Relaxed structures: HfGe2 on Ge(110)

The contact is strained to fit the semiconductor's face, in one or more orientations, and the learned potential PET-MAD chose the terminations. DFT then relaxed each cell, with the semiconductor's middle held.

A periodic cell with two interfaces (Ge164Hf36), relaxed in r2SCAN:
200
Lattice="8.0266 0 0 0 11.3513 0 4.0096 1.8989 46.1819" pbc="T T T"
Ge 2.007 2.838 0
Ge 6.02 2.838 0
Ge 0 4.257 0
Ge 4.013 4.257 0
Ge 2.007 8.514 0
Ge 6.02 8.514 0
Ge 0 9.932 0
Ge 4.013 9.932 0
Ge 2.007 1.419 2.007
Ge 6.02 1.419 2.007
Ge 4.013 5.676 2.007
Ge 8.027 5.676 2.007
Ge 2.007 7.095 2.007
Ge 6.02 7.095 2.007
Ge 4.013 11.351 2.007
Ge 8.027 11.351 2.007
Ge 2.007 2.838 4.013
Ge 6.02 2.838 4.013
Ge 4.013 4.257 4.013
Ge 8.027 4.257 4.013
Ge 2.007 8.514 4.013
Ge 6.02 8.514 4.013
Ge 4.013 9.932 4.013
Ge 8.027 9.932 4.013
Ge 2.007 1.419 6.02
Ge 6.02 1.419 6.02
Ge 4.013 5.676 6.02
Ge 8.027 5.676 6.02
Ge 2.007 7.095 6.02
Ge 6.02 7.095 6.02
Ge 4.013 11.351 6.02
Ge 8.027 11.351 6.02
Ge 4.012 4.151 7.974
Ge 8.026 4.151 7.974
Ge 2.005 8.606 7.969
Ge 6.018 8.606 7.969
Ge 2.006 2.744 8.082
Ge 6.019 2.744 8.082
Ge 4.012 10.023 8.073
Ge 8.025 10.023 8.073
Ge 4.011 5.726 9.797
Ge 8.025 5.726 9.797
Ge 2.005 7.096 9.848
Ge 6.018 7.096 9.848
Ge 4.011 11.322 10.223
Ge 8.024 11.322 10.223
Ge 2.004 1.477 10.256
Ge 6.017 1.477 10.256
Ge 2.006 8.097 12.046
Ge 6.019 8.097 12.046
Ge 2.004 3.287 12.075
Ge 6.017 3.286 12.075
Ge 4.01 4.986 12.118
Ge 8.023 4.986 12.118
Ge 4.013 9.73 12.209
Ge 8.026 9.73 12.209
Ge 2.002 1.526 14.032
Ge 6.015 1.526 14.032
Hf 4.009 7.239 14.064
Hf 8.022 7.239 14.064
Hf 4.009 3.384 14.348
Hf 8.022 3.384 14.348
Hf 4.01 11.084 14.583
Hf 8.022 11.084 14.583
Ge 2.002 5.342 14.843
Ge 6.015 5.342 14.843
Ge 2.002 9.109 14.906
Ge 6.016 9.108 14.906
Ge 2.003 3.235 16.425
Ge 6.016 3.236 16.426
Ge 2.003 11.058 16.587
Ge 6.016 11.058 16.587
Ge 2.002 7.183 16.669
Ge 6.016 7.183 16.67
Hf 4.009 5.284 17.219
Hf 8.023 5.284 17.219
Hf 4.009 9.036 17.314
Hf 8.023 9.036 17.314
Hf 4.01 1.493 17.35
Hf 8.023 1.493 17.35
Ge 2.003 1.487 19.429
Ge 6.016 1.487 19.429
Ge 4.009 3.393 19.382
Ge 8.023 3.393 19.382
Ge 2.003 5.259 19.364
Ge 6.016 5.258 19.364
Ge 4.01 7.151 19.387
Ge 8.023 7.151 19.387
Ge 2.003 9.063 19.415
Ge 6.016 9.063 19.415
Ge 4.009 10.931 19.434
Ge 8.022 10.931 19.434
Hf 2.003 3.4 21.538
Hf 6.016 3.4 21.538
Hf 2.003 7.153 21.531
Hf 6.016 7.153 21.531
Hf 2.003 10.94 21.567
Hf 6.016 10.94 21.567
Ge 4.01 1.494 22.185
Ge 8.023 1.494 22.185
Ge 4.01 5.276 22.166
Ge 8.023 5.276 22.166
Ge 4.01 9.045 22.175
Ge 8.023 9.045 22.175
Ge 4.01 3.393 23.975
Ge 8.024 3.393 23.975
Ge 4.01 7.16 23.972
Ge 8.023 7.16 23.972
Ge 4.01 10.938 23.976
Ge 8.023 10.938 23.976
Hf 6.017 1.49 24.584
Hf 10.03 1.49 24.584
Hf 6.017 5.287 24.616
Hf 10.031 5.287 24.616
Hf 6.016 9.041 24.613
Hf 10.03 9.041 24.613
Ge 4.011 1.479 26.72
Ge 8.025 1.479 26.72
Ge 6.017 3.383 26.729
Ge 10.031 3.383 26.729
Ge 6.017 10.956 26.733
Ge 10.031 10.956 26.733
Ge 4.011 5.288 26.773
Ge 8.025 5.288 26.773
Ge 6.018 7.152 26.784
Ge 10.031 7.152 26.784
Ge 4.011 9.045 26.761
Ge 8.024 9.045 26.761
Hf 4.01 3.391 28.81
Hf 8.024 3.391 28.81
Hf 4.01 10.931 28.839
Hf 8.023 10.931 28.839
Hf 4.01 7.18 28.935
Hf 8.023 7.18 28.935
Ge 6.016 9.079 29.493
Ge 10.03 9.079 29.493
Ge 6.017 1.601 29.572
Ge 10.03 1.601 29.572
Ge 6.017 5.138 29.734
Ge 10.03 5.138 29.734
Ge 6.018 7.242 31.325
Ge 10.031 7.242 31.325
Ge 6.018 11.005 31.257
Ge 10.031 11.005 31.257
Hf 4.011 1.629 31.583
Hf 8.024 1.629 31.583
Hf 4.011 5.285 31.821
Hf 8.024 5.285 31.821
Ge 6.017 3.427 32.123
Ge 10.031 3.427 32.123
Hf 4.012 9.136 32.103
Hf 8.025 9.136 32.103
Ge 4.011 11.632 33.961
Ge 8.024 11.632 33.961
Ge 6.017 5.183 34.096
Ge 10.031 5.183 34.096
Ge 4.011 6.886 34.054
Ge 8.024 6.886 34.054
Ge 6.018 9.997 34.125
Ge 10.031 9.997 34.125
Ge 6.017 3.377 35.92
Ge 10.03 3.377 35.92
Ge 4.01 1.87 35.953
Ge 8.024 1.87 35.953
Ge 6.017 8.997 36.326
Ge 10.03 8.997 36.326
Ge 4.01 7.626 36.378
Ge 8.024 7.626 36.378
Ge 6.017 4.644 38.097
Ge 10.03 4.644 38.097
Ge 4.01 11.922 38.106
Ge 8.023 11.922 38.106
Ge 4.01 6.052 38.204
Ge 8.023 6.052 38.204
Ge 6.016 10.505 38.209
Ge 10.03 10.505 38.209
Ge 4.01 1.899 40.162
Ge 8.023 1.899 40.162
Ge 6.016 3.318 40.162
Ge 10.03 3.318 40.162
Ge 4.01 7.575 40.162
Ge 8.023 7.575 40.162
Ge 6.016 8.994 40.162
Ge 10.03 8.994 40.162
Ge 6.016 4.737 42.169
Ge 10.03 4.737 42.169
Ge 4.01 6.156 42.169
Ge 8.023 6.156 42.169
Ge 6.016 10.412 42.169
Ge 10.03 10.412 42.169
Ge 4.01 11.831 42.169
Ge 8.023 11.831 42.169
Ge 4.01 1.899 44.175
Ge 8.023 1.899 44.175
Ge 6.016 3.318 44.175
Ge 10.03 3.318 44.175
Ge 4.01 7.575 44.175
Ge 8.023 7.575 44.175
Ge 6.016 8.993 44.175
Ge 10.03 8.993 44.175

A periodic cell with two interfaces (Ge146Hf24), relaxed in r2SCAN:
170
Lattice="8.0266 5.6757 0 -8.0266 5.6757 0 4.1774 1.8646 38.9808" pbc="T T T"
Ge -2.007 2.838 0
Ge 2.007 2.838 0
Ge -4.013 4.257 0
Ge 0 4.257 0
Ge 4.013 4.257 0
Ge -2.007 8.514 0
Ge 2.007 8.514 0
Ge 0 9.932 0
Ge 2.007 1.419 2.007
Ge -4.013 5.676 2.007
Ge 0 5.676 2.007
Ge 4.013 5.676 2.007
Ge 8.027 5.676 2.007
Ge -2.007 7.095 2.007
Ge 2.007 7.095 2.007
Ge 6.02 7.095 2.007
Ge -2.007 2.838 4.013
Ge 2.007 2.838 4.013
Ge -4.013 4.257 4.013
Ge 0 4.257 4.013
Ge 4.013 4.257 4.013
Ge -2.007 8.514 4.013
Ge 2.007 8.514 4.013
Ge 0 9.932 4.013
Ge 2.007 1.419 6.02
Ge -4.013 5.676 6.02
Ge 0 5.676 6.02
Ge 4.013 5.676 6.02
Ge 8.027 5.676 6.02
Ge -2.007 7.095 6.02
Ge 2.007 7.095 6.02
Ge 6.02 7.095 6.02
Ge 1.974 8.569 7.941
Ge -1.996 2.867 7.987
Ge 4.052 4.162 7.994
Ge -4.013 4.268 8.035
Ge 0.003 4.255 8.036
Ge -0.029 9.941 8.022
Ge 2.008 2.812 8.067
Ge -1.978 8.422 8.136
Ge 1.968 6.948 9.743
Ge 4.053 5.714 9.859
Ge 8.058 5.723 10.007
Ge 6.046 7.125 9.962
Ge -0.064 5.577 10.104
Ge -3.967 5.68 10.057
Ge 2.057 1.478 10.173
Ge -1.977 7.145 10.338
Ge 2.175 8.399 11.632
Ge 0.131 9.852 11.956
Ge 6.045 8.366 12.078
Ge 4.082 9.909 12.117
Ge 3.55 5.391 12.224
Ge 2 2.864 12.35
Ge -0.031 4.356 12.34
Ge 5.849 5.505 13.028
Ge -2.35 7.53 12.976
Ge 1.292 11.565 13.444
Ge 1.097 7.538 13.665
Hf 3.891 7.657 14.111
Hf 3.939 3.676 14.309
Hf -4.104 5.792 14.348
Hf 7.292 7.564 14.468
Hf -0.727 5.785 14.604
Hf -0.721 9.465 14.565
Ge 2.018 5.62 15.109
Ge 1.979 1.994 15.162
Ge 2.018 9.521 15.179
Ge -2.605 3.82 15.443
Ge 5.282 5.737 15.579
Ge -2.642 7.614 15.694
Ge -0.338 3.807 16.454
Ge 7.691 5.726 16.464
Ge -0.317 7.615 16.555
Ge 2.861 7.593 16.826
Ge 2.864 3.8 16.948
Ge -5.158 5.741 16.932
Hf 5.559 7.644 17.612
Hf 5.557 3.844 17.658
Hf -2.453 5.683 17.661
Hf 0.986 1.931 17.949
Hf 1.011 5.715 17.927
Hf 1.005 9.51 17.934
Ge 3.684 5.729 18.629
Ge 3.685 9.498 18.621
Ge -4.332 7.58 18.655
Ge 6.92 5.733 19.033
Ge -1.068 3.814 19.064
Ge -1.095 7.603 19.067
Ge 1.298 3.819 19.907
Ge 1.274 7.622 19.936
Ge 1.251 11.386 19.926
Ge 4.515 3.823 20.335
Ge 4.523 7.622 20.331
Ge -3.505 5.679 20.366
Hf -0.808 9.499 21.017
Hf -0.825 5.721 21.057
Hf 7.197 7.594 21.056
Hf 2.639 1.891 21.322
Hf 2.645 5.741 21.318
Hf 2.647 9.519 21.371
Ge 5.342 5.704 22.028
Ge -2.686 7.617 22.053
Ge 5.349 9.465 22.159
Ge 0.506 3.823 22.421
Ge 8.546 5.685 22.527
Ge 0.511 7.615 22.511
Ge 2.827 3.824 23.281
Ge 2.919 7.618 23.398
Ge 2.785 11.37 23.534
Ge 6.222 3.87 23.796
Ge -1.846 5.728 23.803
Ge 6.191 7.502 23.875
Hf 0.898 5.675 24.413
Hf 8.938 7.658 24.382
Hf 0.909 9.44 24.51
Hf -3.749 7.674 24.635
Hf 4.265 5.558 24.667
Hf 4.316 9.538 24.871
Ge 7.116 9.415 25.319
Ge -1.118 7.769 25.53
Ge 2.355 7.396 25.947
Ge 2.523 3.738 26.003
Ge 6.198 4.729 26.628
Ge 8.23 6.225 26.639
Ge 4.652 7.269 26.755
Ge -3.913 6.106 26.859
Ge 2.152 10.236 26.902
Ge 0.028 6.052 27.019
Ge 6.023 10.27 27.349
Ge 2.144 3.334 28.642
Ge -1.888 9.02 28.807
Ge 8.256 7.442 28.878
Ge -3.891 7.545 28.921
Ge 0.138 7.588 28.973
Ge 2.151 8.991 29.018
Ge 4.14 7.578 29.122
Ge 6.224 8.815 29.236
Ge 2.145 4.611 30.844
Ge 6.185 4.676 30.914
Ge 8.189 6.119 30.946
Ge 4.179 11.81 30.945
Ge 4.141 6.026 30.988
Ge 0.195 6.13 30.958
Ge 2.162 10.408 30.993
Ge 6.218 10.434 31.041
Ge 2.171 3.284 32.961
Ge -3.849 7.54 32.961
Ge 0.164 7.54 32.961
Ge 4.177 7.54 32.961
Ge 8.191 7.54 32.961
Ge -1.843 8.959 32.961
Ge 2.171 8.959 32.961
Ge 6.184 8.959 32.961
Ge 2.171 4.702 34.968
Ge 6.184 4.702 34.968
Ge 0.164 6.121 34.968
Ge 4.177 6.121 34.968
Ge 8.191 6.121 34.968
Ge 2.171 10.378 34.968
Ge 6.184 10.378 34.968
Ge 4.177 11.797 34.968
Ge 2.171 3.284 36.974
Ge -3.849 7.54 36.974
Ge 0.164 7.54 36.974
Ge 4.177 7.54 36.974
Ge 8.191 7.54 36.974
Ge -1.843 8.959 36.974
Ge 2.171 8.959 36.974
Ge 6.184 8.959 36.974

A periodic cell with two interfaces (Ge166Hf36), relaxed in r2SCAN:
202
Lattice="0 5.6757 0 -16.0532 0 0 -6.033 -1.4333 46.1262" pbc="T T T"
Ge -14.047 2.838 0
Ge -10.033 2.838 0
Ge -6.02 2.838 0
Ge -2.007 2.838 0
Ge -12.04 4.257 0
Ge -8.027 4.257 0
Ge -4.013 4.257 0
Ge 0 4.257 0
Ge -16.053 0 2.007
Ge -12.04 0 2.007
Ge -8.027 0 2.007
Ge -4.013 0 2.007
Ge -14.047 1.419 2.007
Ge -10.033 1.419 2.007
Ge -6.02 1.419 2.007
Ge -2.007 1.419 2.007
Ge -14.047 2.838 4.013
Ge -10.033 2.838 4.013
Ge -6.02 2.838 4.013
Ge -2.007 2.838 4.013
Ge -16.053 4.257 4.013
Ge -12.04 4.257 4.013
Ge -8.027 4.257 4.013
Ge -4.013 4.257 4.013
Ge -16.053 0 6.02
Ge -12.04 0 6.02
Ge -8.027 0 6.02
Ge -4.013 0 6.02
Ge -14.047 1.419 6.02
Ge -10.033 1.419 6.02
Ge -6.02 1.419 6.02
Ge -2.007 1.419 6.02
Ge -14.052 2.825 8.023
Ge -10.015 2.834 8.016
Ge -6.019 2.868 8.004
Ge -2 2.869 8.009
Ge -12.036 4.189 7.954
Ge -16.029 4.271 8.034
Ge -8.04 4.273 8.03
Ge -4.011 4.261 8.052
Ge -12.022 -0.059 9.885
Ge -16.026 0.023 10.034
Ge -8.041 0.018 10.03
Ge -13.969 1.411 10.027
Ge -10.085 1.419 10.009
Ge -6.023 1.446 9.979
Ge -1.999 1.447 9.985
Ge -4.008 -0.062 10.133
Ge -16.169 4.43 12.143
Ge -10.736 2.388 12.194
Ge -6.204 2.378 12.235
Ge -1.827 2.374 12.248
Ge -13.313 2.475 12.175
Ge -7.926 4.459 12.162
Ge -11.928 4.693 12.161
Ge -5.389 4.789 12.328
Ge -2.638 4.799 12.334
Ge -14.721 0.752 14.216
Hf -17.41 0.621 14.326
Hf -6.648 0.64 14.318
Hf -12.018 0.807 14.256
Hf -4.01 3.507 14.345
Hf -14.697 3.593 14.314
Hf -9.388 3.592 14.303
Ge -9.327 0.736 14.594
Ge -4.01 0.713 14.833
Ge -6.689 3.523 14.942
Ge -17.36 3.506 14.997
Ge -12.057 3.598 14.966
Ge -13.488 1.995 16.441
Ge -15.944 5.058 16.486
Ge -8.046 2.088 16.629
Ge -10.658 5.016 16.59
Ge -2.702 2.09 16.698
Ge -5.315 4.992 16.693
Hf -16.072 2.121 17.321
Hf -10.729 2.113 17.253
Hf -5.359 2.131 17.31
Hf -13.331 4.931 17.308
Hf -8.008 4.959 17.271
Hf -2.647 4.959 17.317
Ge -17.37 0.693 19.432
Ge -14.705 0.688 19.423
Ge -12.039 0.7 19.393
Ge -9.365 0.72 19.404
Ge -6.691 0.722 19.413
Ge -3.999 0.707 19.43
Ge -17.369 3.537 19.415
Ge -14.7 3.531 19.412
Ge -12.031 3.523 19.383
Ge -9.363 3.535 19.389
Ge -6.684 3.56 19.415
Ge -4 3.553 19.437
Hf -13.357 2.117 21.544
Hf -8.023 2.141 21.544
Hf -16.039 4.95 21.55
Hf -10.694 4.952 21.53
Hf -18.714 2.127 21.55
Hf -5.347 4.968 21.551
Ge -16.036 2.111 22.149
Ge -13.362 4.953 22.144
Ge -10.689 2.122 22.152
Ge -5.345 2.13 22.163
Ge -18.719 4.962 22.157
Ge -8.023 4.976 22.158
Ge -14.703 3.531 23.948
Ge -17.381 0.701 23.954
Ge -12.025 0.684 23.953
Ge -6.686 0.708 23.967
Ge -9.359 3.539 23.958
Ge -4.012 3.551 23.961
Hf -14.701 0.694 24.561
Hf -9.353 0.709 24.582
Hf -4.009 0.712 24.563
Hf -17.387 3.536 24.562
Hf -12.025 3.52 24.569
Hf -6.69 3.543 24.569
Ge -18.732 -0.707 26.681
Ge -16.05 -0.72 26.684
Ge -13.357 -0.738 26.7
Ge -10.683 -0.735 26.708
Ge -8.009 -0.714 26.719
Ge -5.344 -0.702 26.689
Ge -18.732 2.126 26.698
Ge -16.048 2.109 26.675
Ge -13.364 2.1 26.698
Ge -10.685 2.126 26.724
Ge -8.018 2.138 26.73
Ge -5.348 2.131 26.702
Hf -17.404 0.705 28.796
Hf -12.044 0.702 28.843
Hf -6.72 0.728 28.806
Hf -14.693 3.528 28.804
Hf -3.979 3.544 28.795
Hf -9.32 3.549 28.86
Ge -14.737 0.666 29.422
Ge -17.349 3.574 29.421
Ge -9.395 0.64 29.532
Ge -12.004 3.573 29.491
Ge -4.108 0.605 29.632
Ge -6.562 3.663 29.675
Ge -7.999 2.061 31.15
Ge -18.748 2.158 31.121
Ge -13.365 2.135 31.174
Ge -16.045 -0.726 31.287
Ge -10.73 -0.759 31.534
Hf -13.409 -0.658 31.798
Hf -18.697 -0.633 31.794
Hf -10.666 2.059 31.814
Hf -5.36 2.068 31.804
Hf -16.045 2.157 31.776
Hf -8.037 -0.825 31.86
Ge -5.333 -0.768 31.889
Ge -17.419 0.864 33.789
Ge -14.669 0.867 33.786
Ge -6.747 3.182 33.945
Ge -18.238 3.288 33.876
Ge -13.868 3.283 33.881
Ge -9.323 3.275 33.924
Ge -8.139 0.965 33.955
Ge -19.943 1.232 33.978
Ge -12.137 1.212 33.96
Ge -16.074 0.048 35.989
Ge -20.1 -0.036 36.087
Ge -12.032 -0.033 36.089
Ge -18.077 4.212 36.141
Ge -14.055 4.218 36.138
Ge -9.988 4.24 36.11
Ge -6.103 4.251 36.093
Ge -8.053 0.044 36.234
Ge -20.101 1.389 38.09
Ge -16.066 1.4 38.073
Ge -12.037 1.387 38.092
Ge -18.078 2.792 38.118
Ge -14.058 2.796 38.117
Ge -10.061 2.827 38.108
Ge -6.024 2.838 38.1
Ge -8.04 1.471 38.168
Ge -20.08 -0.014 40.106
Ge -16.066 -0.014 40.106
Ge -12.053 -0.014 40.106
Ge -8.04 -0.014 40.106
Ge -18.073 4.242 40.106
Ge -14.06 4.242 40.106
Ge -10.046 4.242 40.106
Ge -6.033 4.242 40.106
Ge -20.08 1.405 42.113
Ge -16.066 1.405 42.113
Ge -12.053 1.405 42.113
Ge -8.04 1.405 42.113
Ge -18.073 2.823 42.113
Ge -14.06 2.823 42.113
Ge -10.046 2.823 42.113
Ge -6.033 2.823 42.113
Ge -20.08 -0.014 44.119
Ge -16.066 -0.014 44.119
Ge -12.053 -0.014 44.119
Ge -8.04 -0.014 44.119
Ge -18.073 4.242 44.119
Ge -14.06 4.242 44.119
Ge -10.046 4.242 44.119
Ge -6.033 4.242 44.119

A periodic cell with two interfaces (Ge149Hf22), relaxed in r2SCAN:
171
Lattice="8.0266 0 0 0 11.3513 0 -4.1023 -1.0515 40.0239" pbc="T T T"
Ge 2.007 2.838 0
Ge 6.02 2.838 0
Ge 0 4.257 0
Ge 4.013 4.257 0
Ge 2.007 8.514 0
Ge 6.02 8.514 0
Ge 0 9.932 0
Ge 4.013 9.932 0
Ge 0 0 2.007
Ge 4.013 0 2.007
Ge 2.007 1.419 2.007
Ge 6.02 1.419 2.007
Ge 0 5.676 2.007
Ge 4.013 5.676 2.007
Ge 2.007 7.095 2.007
Ge 6.02 7.095 2.007
Ge 2.007 2.838 4.013
Ge 6.02 2.838 4.013
Ge 0 4.257 4.013
Ge 4.013 4.257 4.013
Ge 2.007 8.514 4.013
Ge 6.02 8.514 4.013
Ge 0 9.932 4.013
Ge 4.013 9.932 4.013
Ge 0 0 6.02
Ge 4.013 0 6.02
Ge 2.007 1.419 6.02
Ge 6.02 1.419 6.02
Ge 0 5.676 6.02
Ge 4.013 5.676 6.02
Ge 2.007 7.095 6.02
Ge 6.02 7.095 6.02
Ge 6.034 2.849 8.042
Ge 3.998 4.208 7.973
Ge 6.03 8.512 8.005
Ge 1.975 8.578 8.014
Ge -0.034 9.979 8.006
Ge 2.017 2.768 8.102
Ge 0.052 4.236 8.105
Ge 4.012 9.947 8.062
Ge 6.208 6.881 9.833
Ge 0.021 0.145 9.93
Ge 4.051 5.725 9.869
Ge 1.957 7.003 9.916
Ge 3.932 0.031 10.084
Ge 5.938 1.458 10.095
Ge 1.993 1.574 10.317
Ge 0.12 5.421 10.311
Ge 6.101 8.405 11.665
Ge 0.007 9.901 11.758
Ge 3.584 4.451 11.882
Ge 4.043 9.67 11.875
Ge 1.969 8.373 12.026
Ge 5.476 2.845 12.17
Hf 1.644 2.189 13.112
Hf 1.42 5.669 13.087
Ge -0.617 3.807 13.475
Ge -0.482 0.207 13.554
Ge -0.707 7.493 13.582
Ge 4.41 5.772 14.071
Ge 4.376 1.83 14.206
Ge 4.333 9.81 14.296
Ge 2.382 0.104 14.602
Ge 2.776 7.717 14.581
Ge 2.829 3.877 14.812
Ge -0.198 9.526 15.225
Ge -0.211 2.083 15.343
Ge -0.306 5.704 15.338
Hf 5.622 7.692 15.845
Hf 5.747 0.111 15.921
Hf 5.622 3.857 15.918
Hf 2.356 2.004 16.73
Hf 2.329 5.806 16.659
Hf 2.363 9.581 16.652
Ge 0.2 7.681 17.146
Ge 0.224 0.087 17.201
Ge 0.216 3.882 17.227
Ge 5.329 5.788 17.832
Ge 5.364 2.003 17.883
Ge 5.359 9.553 17.856
Ge 3.609 0.1 18.271
Ge 3.599 3.905 18.296
Ge 3.572 7.685 18.258
Ge 0.67 1.986 18.99
Ge 0.665 5.802 18.965
Ge 0.669 9.556 18.955
Hf -1.48 0.093 19.509
Hf -1.473 3.911 19.506
Hf -1.485 7.663 19.499
Hf 3.284 1.992 20.282
Hf 3.285 5.797 20.277
Hf 3.283 9.559 20.271
Ge 1.133 0.084 20.813
Ge 1.15 3.916 20.804
Ge 1.135 7.659 20.822
Ge -1.778 2.002 21.466
Ge -1.794 5.791 21.525
Ge -1.778 9.537 21.488
Ge 4.507 0.097 21.923
Ge 4.487 3.896 21.921
Ge 4.467 7.67 21.944
Ge 1.607 2.03 22.576
Ge 1.602 5.81 22.622
Ge 1.579 9.529 22.604
Hf -0.585 0.077 23.07
Hf -0.534 3.907 23.066
Hf -0.572 7.671 23.139
Hf 4.245 2 23.864
Hf 4.096 5.773 23.904
Hf 4.217 9.551 23.935
Ge 2.031 0.105 24.304
Ge 2.037 3.828 24.499
Ge 2.025 7.68 24.593
Ge -1.044 2.024 24.959
Ge -1.07 9.575 25.122
Ge -0.538 5.777 25.209
Ge -2.462 7.43 25.569
Ge -2.639 0.151 25.743
Ge -2.557 4.073 25.715
Ge 2.608 1.875 26.078
Ge 2.548 9.808 26.221
Ge 2.034 5.774 26.375
Hf 0.341 0.168 26.562
Hf 0.194 3.611 26.748
Ge 4.337 3.082 27.884
Ge -0.089 9.077 27.908
Ge -1.73 1.51 27.979
Ge -2.145 7.723 28.005
Ge 1.822 7.482 28.207
Ge 3.783 8.959 28.184
Ge 1.843 2.227 28.41
Ge -0.141 4.453 29.599
Ge 3.997 4.613 29.894
Ge -2.034 6.061 29.88
Ge 1.854 5.88 30.031
Ge -2.071 0.34 30.088
Ge 1.877 0.415 30.084
Ge -0.08 10.277 30.073
Ge 3.882 10.394 30.115
Ge -0.121 3.302 31.877
Ge -2.089 7.436 31.95
Ge -2.074 1.819 32.03
Ge 1.883 1.874 32.042
Ge 3.943 3.227 31.964
Ge 1.935 7.384 31.988
Ge -0.053 8.815 32.034
Ge 3.916 8.848 32.018
Ge -2.096 0.367 34.004
Ge 1.918 0.367 34.004
Ge -0.089 4.624 34.004
Ge 3.924 4.624 34.004
Ge -2.096 6.043 34.004
Ge 1.918 6.043 34.004
Ge -0.089 10.3 34.004
Ge 3.924 10.3 34.004
Ge -2.096 1.786 36.011
Ge 1.918 1.786 36.011
Ge -0.089 3.205 36.011
Ge 3.924 3.205 36.011
Ge -2.096 7.462 36.011
Ge 1.918 7.462 36.011
Ge -0.089 8.881 36.011
Ge 3.924 8.881 36.011
Ge -2.096 0.367 38.017
Ge 1.918 0.367 38.017
Ge -0.089 4.624 38.017
Ge 3.924 4.624 38.017
Ge -2.096 6.043 38.017
Ge 1.918 6.043 38.017
Ge -0.089 10.3 38.017
Ge 3.924 10.3 38.017
